Relaxed structures: Zn0.125Cd0.1875Mg0.6875Te/Hg0.6875Cd0.3125Te on MgTe(001)

Each layer is strained to the substrate's lattice, and an alloy is one quasirandom cell.

Bulk Zn0.125Cd0.1875Mg0.6875Te, strained in its (001) plane (3 Cd, 11 Mg, 16 Te and 2 Zn atoms), relaxed in r2SCAN+rVV10:
32
Lattice="9.1245 0 0 0 9.1245 0 0 0 12.74" pbc="T T T"
Mg 0.001 4.575 0.76
Mg 4.561 4.618 0.77
Mg 0 9.113 0.758
Mg 4.562 9.124 0.767
Te 2.28 0.002 2.342
Te 2.286 4.567 2.366
Te 6.836 4.562 2.397
Te 6.844 9.105 2.372
Cd 2.307 2.27 4.015
Mg 6.815 2.252 4.005
Mg 6.842 6.846 4.005
Cd 2.306 6.86 4.018
Te 9.099 2.281 5.612
Te 9.101 6.844 5.608
Te 4.575 2.183 5.702
Te 4.597 6.916 5.669
Mg 0.002 4.564 7.193
Mg 4.56 4.564 7.191
Mg 0 9.122 7.192
Zn 4.54 9.093 7.21
Te 2.352 9.028 8.74
Te 6.758 9.113 8.7
Te 6.842 4.551 8.768
Te 2.283 4.676 8.798
Cd 2.299 2.275 10.312
Mg 6.815 2.253 10.324
Mg 6.842 6.845 10.327
Zn 2.305 6.867 10.324
Te 0.089 6.854 11.842
Te 9.093 2.275 11.924
Te 4.49 6.866 11.859
Te 4.585 2.304 11.968

A superlattice of the two layers (11 Cd, 18 Hg, 17 Mg, 48 Te and 2 Zn atoms), relaxed in r2SCAN:
96
Lattice="9.1245 0 0 0 9.1245 0 0 0 39.0446" pbc="T T T"
Mg 4.576 0.007 0.772
Mg 9.105 0.001 0.777
Mg 4.576 4.576 0.789
Mg 9.104 4.56 0.811
Te 2.281 0.003 2.329
Te 6.838 0.005 2.391
Te 6.824 4.545 2.432
Te 2.291 4.556 2.368
Cd 2.305 2.262 4.021
Mg 6.818 2.254 4.03
Cd 2.304 6.859 4.009
Mg 6.83 6.855 3.991
Te 9.103 2.281 5.629
Te 9.092 6.845 5.593
Te 4.574 2.193 5.707
Te 4.596 6.916 5.66
Mg 0.008 4.578 7.188
Mg 4.556 4.574 7.187
Mg 0.002 9.11 7.187
Zn 4.544 9.094 7.196
Te 2.354 9.024 8.723
Te 6.762 9.117 8.685
Te 6.843 4.56 8.753
Te 2.285 4.674 8.787
Cd 2.305 2.269 10.296
Mg 6.823 2.258 10.295
Zn 2.309 6.867 10.306
Mg 6.837 6.856 10.303
Te 0.084 6.863 11.802
Te 4.496 6.856 11.836
Te 4.599 2.289 11.942
Te 9.093 2.27 11.897
Mg 0.004 4.589 13.435
Mg 4.565 4.603 13.47
Mg 0.002 9.105 13.459
Mg 4.565 9.107 13.475
Te 2.276 4.57 15.033
Te 2.279 9.123 15.04
Te 6.855 4.579 15.06
Te 6.85 9.103 15.069
Mg 6.84 2.28 16.647
Cd 2.289 2.287 16.689
Cd 2.29 6.845 16.7
Mg 6.85 6.836 16.68
Te 4.602 2.273 18.297
Te 9.09 2.283 18.284
Te 9.1 6.845 18.304
Te 4.601 6.852 18.308
Cd 4.564 0.002 19.972
Hg 9.117 0.007 19.961
Hg 4.57 4.563 19.965
Hg 9.121 4.557 19.961
Te 2.278 0 21.62
Te 6.841 0.001 21.637
Te 2.281 4.557 21.617
Te 6.847 4.559 21.637
Hg 2.28 2.279 23.285
Hg 6.843 2.279 23.295
Hg 2.278 6.84 23.28
Hg 6.843 6.842 23.291
Te 0.002 6.841 24.95
Te 0.002 2.281 24.953
Te 4.558 2.283 24.954
Te 4.557 6.836 24.95
Hg 0.001 4.561 26.612
Cd 4.562 4.56 26.611
Hg 0 9.123 26.608
Hg 4.561 9.122 26.607
Te 2.287 4.566 28.273
Te 6.836 4.562 28.275
Te 2.281 9.118 28.274
Te 6.843 9.124 28.277
Hg 2.283 2.279 29.929
Cd 6.841 2.282 29.927
Cd 2.282 6.84 29.935
Cd 6.841 6.841 29.931
Te 4.567 2.275 31.595
Te 9.121 2.281 31.586
Te 4.561 6.85 31.59
Te 9.123 6.844 31.583
Hg 0.001 4.562 33.248
Hg -0.001 0 33.253
Hg 4.56 4.562 33.253
Cd 4.557 9.122 33.256
Te 2.28 0.001 34.917
Te 6.839 0.002 34.911
Te 2.278 4.561 34.914
Te 6.845 4.561 34.909
Hg 2.279 2.284 36.582
Hg 6.841 2.284 36.574
Hg 2.274 6.841 36.575
Hg 6.846 6.842 36.566
Te 4.565 6.845 38.245
Te 4.565 2.292 38.25
Te 9.118 2.29 38.256
Te 9.117 6.833 38.259
